Relaxed surfaces of PNi7Al (Pmmm)

Miller indices refer to the conventional cell with roughly a = 3.5 Å, b = 3.5 Å, c = 15.6 Å. A slab's termination, or an adsorbate's site, needn't be the most stable one. Unless it was free, the lattice is the bulk crystal's, which may come from another functional.

A (001) slab (4 Al, 28 Ni and 4 P atoms), relaxed in LDA:
36
Lattice="4.9539 0 0 0.0023 4.9539 0 0 0 29.5684" pbc="T T F"
P 3.717 3.715 7.221
Ni 0.039 0.039 8.325
Ni 2.439 0.038 8.339
Ni 0.039 2.439 8.339
Ni 2.439 2.438 8.325
Ni 1.239 1.238 10.039
Ni 3.716 1.238 9.987
Ni 1.24 3.715 9.987
Ni 3.717 3.715 9.992
Ni 2.485 2.484 11.712
Al 4.949 2.483 11.739
Al 2.485 4.948 11.739
Ni 4.949 4.947 11.712
Ni 1.239 1.238 13.477
Ni 3.716 1.238 13.485
Ni 1.24 3.715 13.485
Ni 3.717 3.715 13.491
P 0 0 14.784
P 2.478 2.477 14.784
Ni 1.239 1.238 16.077
Ni 3.716 1.238 16.084
Ni 1.24 3.715 16.084
Ni 3.717 3.715 16.091
Al 2.471 0.006 17.83
Al 0.007 2.471 17.83
Ni 0.007 0.007 17.857
Ni 2.471 2.47 17.857
Ni 3.717 3.715 19.529
Ni 1.239 1.238 19.576
Ni 3.716 1.238 19.581
Ni 1.24 3.715 19.581
Ni 2.517 2.516 21.244
Ni 4.917 2.515 21.23
Ni 2.517 4.916 21.23
Ni 4.917 4.915 21.244
P 1.239 1.238 22.347

A (001) slab (2 Al, 14 Ni and 2 P atoms), relaxed in LDA with the first 7 atoms held:
18
Lattice="3.5021 0 0 0 3.5037 0 0 0 28.2668" pbc="T T F"
Ni 0 0 11.708
Al 1.751 1.752 11.743
Ni 1.751 0 13.485
Ni 0 1.752 13.486
P 0 0 14.784
Ni 1.751 0 16.084
Ni 0 1.752 16.082
P 0 1.752 7.052
Ni 0 0 8.295
Ni 1.751 1.752 8.308
Ni 1.751 0 9.991
Ni 0 1.752 10.025
Al 1.751 1.752 17.829
Ni 0 0 17.855
Ni 1.751 0 19.581
Ni 0 1.752 19.582
Ni 0 0 21.178
Ni 1.751 1.752 21.183

A (115) slab (12 Al, 84 Ni and 12 P atoms), relaxed in LDA:
108
Lattice="4.9539 0 0 -2.4711 19.9093 0 0 0 24.0013" pbc="T T F"
Ni -1.267 17.14 7.04
Ni 1.261 17.144 7.034
P 3.708 5.357 7.077
Ni 0.001 7.155 7.092
Ni 2.479 7.171 7.114
P 0.001 15.331 7.052
Al -0.007 19.209 7.055
Ni 1.258 9.225 7.173
Ni 3.717 9.216 7.168
Ni 2.484 11.311 7.237
Al 0.004 11.367 7.161
Ni 2.474 19.261 7.198
Ni 1.226 1.428 7.285
Ni 3.702 1.416 7.299
Ni 2.503 3.537 7.347
Ni -1.215 13.505 7.31
Ni 1.212 13.504 7.312
Ni -0.05 3.527 7.37
Ni -0.003 5.576 8.913
Ni 2.491 5.568 8.922
Ni -1.236 15.528 8.873
Ni 1.235 15.533 8.874
P 2.476 13.759 9.029
P 1.24 3.799 9.067
Ni 1.249 7.672 9.07
Ni 3.722 7.687 9.105
Ni 0.008 9.804 9.136
Ni -0.006 17.693 9.076
Al 2.471 17.659 9.068
Al 2.481 9.816 9.177
Ni -1.234 11.959 9.244
Ni 1.241 11.96 9.245
Ni -1.233 19.792 9.17
Ni 1.223 19.786 9.162
Ni 0.004 2.004 9.289
Ni 2.462 2 9.284
Ni -1.245 13.988 10.826
Ni 1.241 13.989 10.826
Ni 0.004 4.043 10.861
Ni 2.477 4.043 10.853
Al -0.003 16.115 10.943
P 3.715 2.256 11.039
Ni 3.716 6.146 10.981
Ni 1.243 6.155 10.989
P 0 12.211 11.015
Ni 2.477 16.147 10.996
Al 0.003 8.294 11.112
Ni 2.479 8.255 11.107
Ni -1.241 18.253 11.1
Ni 1.228 18.255 11.101
Ni -0.014 0.453 11.203
Ni 2.469 0.461 11.198
Ni -1.234 10.422 11.207
Ni 1.238 10.421 11.207
Ni 0.007 2.508 12.798
Ni 2.478 2.499 12.803
Ni -1.244 12.448 12.795
Ni 1.238 12.449 12.794
Ni 1.248 4.615 12.9
Ni 3.717 4.617 12.902
Ni -0.003 14.615 12.894
Al 2.472 14.576 12.889
P 1.232 0.705 12.963
Ni -0.001 6.723 13.006
P 2.475 10.659 12.986
Ni -1.24 16.724 13.02
Ni 1.233 16.714 13.012
Al 2.478 6.755 13.059
Ni -0.002 18.827 13.149
Ni 2.472 18.827 13.14
Ni 1.234 8.881 13.176
Ni 3.721 8.882 13.175
Ni -0.011 0.957 14.713
Ni 2.485 0.961 14.717
Ni 1.253 3.084 14.839
Ni 3.709 3.078 14.832
Ni -1.244 10.91 14.757
Ni 1.235 10.91 14.756
Al -0.005 13.054 14.824
Al 0.005 5.211 14.933
Ni 2.482 5.176 14.925
Ni 2.468 13.066 14.865
Ni -1.246 15.182 14.896
Ni 1.227 15.198 14.932
P 1.236 19.071 14.934
P 0 9.111 14.972
Ni 1.24 7.336 15.128
Ni 3.712 7.341 15.128
Ni -0.015 17.302 15.079
Ni 2.478 17.293 15.089
Ni 2.526 19.343 16.632
Ni 1.245 1.544 16.702
Ni 3.721 1.533 16.716
Ni 1.264 9.366 16.689
Ni 3.691 9.365 16.691
Ni -0.027 19.333 16.655
Ni 0.001 3.609 16.803
Al 2.472 11.503 16.84
Ni -0.008 11.559 16.764
Ni 1.218 13.645 16.828
Ni -1.241 13.654 16.833
Al 2.482 3.661 16.946
P 2.475 7.539 16.949
Ni -0.003 15.698 16.887
Ni 2.475 15.715 16.909
P -1.232 17.513 16.925
Ni 1.215 5.726 16.967
Ni 3.742 5.73 16.961
